Relaxed surfaces of HfTi3O8 (Cm)

Miller indices refer to the conventional cell with roughly a = 10.5 Å, b = 3.8 Å, c = 7.6 Å, beta = 111.2°. A slab's termination, or an adsorbate's site, needn't be the most stable one. Unless it was free, the lattice is the bulk crystal's, which may come from another functional.

A (010) slab (6 Hf, 48 O and 18 Ti atoms), relaxed in r2SCAN+rVV10:
72
Lattice="7.6416 0 0 3.7754 9.8017 0 0 0 24.5982" pbc="T T F"
O 5.765 9.415 7.205
O 9.443 9.408 7.154
Hf 7.654 0.097 7.45
O 9.526 5.648 7.397
O 3.813 7.774 7.434
O 7.62 2.086 7.468
O 7.579 7.748 7.543
O 3.826 1.831 7.55
O 5.701 5.524 7.569
Ti 9.508 7.386 7.709
Ti 7.594 9.797 7.682
Ti 5.701 7.312 7.778
Ti 7.605 2.5 9.221
Ti 3.814 2.384 9.289
O 1.911 2.831 9.35
O 7.568 4.455 9.332
Hf 1.908 4.942 9.292
Ti 5.697 4.887 9.322
O 7.63 0.407 9.351
O 5.704 2.855 9.375
O 3.862 4.401 9.351
O 3.826 0.262 9.459
O 5.66 6.995 9.534
O 9.555 7.117 9.477
O 3.806 1.904 11.277
O 7.633 2.078 11.271
O 5.718 5.312 11.321
O 9.517 5.42 11.299
Hf 3.792 9.781 11.346
O 7.595 7.703 11.449
O 5.75 9.279 11.402
O 9.456 9.317 11.389
Ti 7.595 9.72 11.445
Ti 5.696 7.274 11.514
Ti 9.495 7.351 11.515
O 3.796 7.686 11.454
Ti 3.808 2.373 13.084
Ti 7.607 2.45 13.083
O 1.908 2.785 13.144
O 5.707 2.802 13.149
O 3.862 4.378 13.196
O 7.569 4.416 13.209
Ti 5.707 4.819 13.154
O 3.83 0.411 13.278
O 7.629 0.52 13.299
Hf 1.904 4.88 13.252
O 5.693 6.805 13.321
O 9.521 6.979 13.327
O 3.773 2.094 15.064
O 7.668 2.216 15.121
O 5.714 5.163 15.139
O 9.518 5.308 15.247
O 3.799 7.732 15.249
O 7.591 7.756 15.224
O 5.75 9.302 15.248
Hf 0.02 0.041 15.306
Ti 5.702 7.285 15.309
O 9.455 9.356 15.267
Ti 7.584 9.788 15.276
Ti 9.493 7.4 15.377
Ti 3.813 2.412 16.821
Ti 7.62 2.486 16.889
Ti 5.707 4.896 16.916
O 3.813 0.623 17.03
O 5.714 6.731 17.048
O 5.692 2.847 17.055
Hf 9.542 4.998 17.148
O 9.508 6.987 17.131
O 7.638 0.748 17.201
O 1.925 2.873 17.164
O 3.878 4.514 17.394
O 7.555 4.507 17.444

A (001) slab (2 Hf, 16 O and 6 Ti atoms), relaxed in r2SCAN+rVV10 with the first 10 atoms held:
24
Lattice="3.8393 0 0 -1.9196 5.2519 0 0 0 28.1058" pbc="T T F"
Ti 0 1.67 11.864
O 1.92 2.048 12.02
O 0 3.5 12.591
Ti 1.92 3.892 12.732
O 0 0.559 13.475
O 1.92 3.623 14.631
Ti 0 0.184 15.34
O 1.92 0.487 15.519
O 0 1.989 16.104
Hf 1.92 2.473 16.324
O 0 1.294 7.514
O 1.92 3.335 8.177
Ti 0 2.853 8.34
O 0 4.776 8.973
Hf 0 0.014 9.079
O 0 2.009 9.957
O 1.92 5.043 11.164
O 1.92 4.385 17.12
O 1.92 2.095 18.295
Ti 1.92 4.085 19.151
O 0 4.454 19.234
Ti 1.92 1.205 19.826
O 0 0.656 19.962
O 1.92 2.847 20.591

A (110) slab (3 Hf, 24 O and 9 Ti atoms), relaxed in r2SCAN+rVV10 with the first 12 atoms held:
36
Lattice="5.5917 0 0 -2.5798 7.193 0 0 0 24.5788" pbc="T T F"
O 1.264 2.495 11.147
O -0.202 6.034 11.075
Ti 2.996 3.118 11.868
Hf 1.664 6.743 11.856
O 4.039 1.555 12.046
O 2.743 5.013 12.026
O 0.492 0.216 12.623
O -0.793 3.768 12.619
Ti -1.145 5.634 12.736
Ti 0.251 2.122 12.786
O 1.969 2.759 13.504
O 0.55 6.31 13.45
O 1.13 6.51 7.529
O 2.63 2.994 7.662
O -0.243 2.033 8.14
O -1.537 5.482 8.165
Hf 2.864 7.172 8.231
Ti 4.185 3.553 8.435
O 1.718 0.661 9.019
Ti 0.154 6.137 9.038
Ti 1.514 2.6 9.109
O 0.463 4.218 9.076
O 1.918 6.838 9.856
O 3.329 3.237 9.973
O -1.55 5.545 14.647
O -0.141 2.003 14.657
Hf 0.314 6.244 15.54
O 2.695 1.062 15.599
Ti 1.665 2.646 15.56
O 1.399 4.529 15.648
Ti 4.588 1.692 16.194
Ti 3.231 5.232 16.222
O 3.42 3.27 16.377
O 2.134 6.909 16.367
O 0.525 2.227 16.992
O -0.912 5.784 17.081
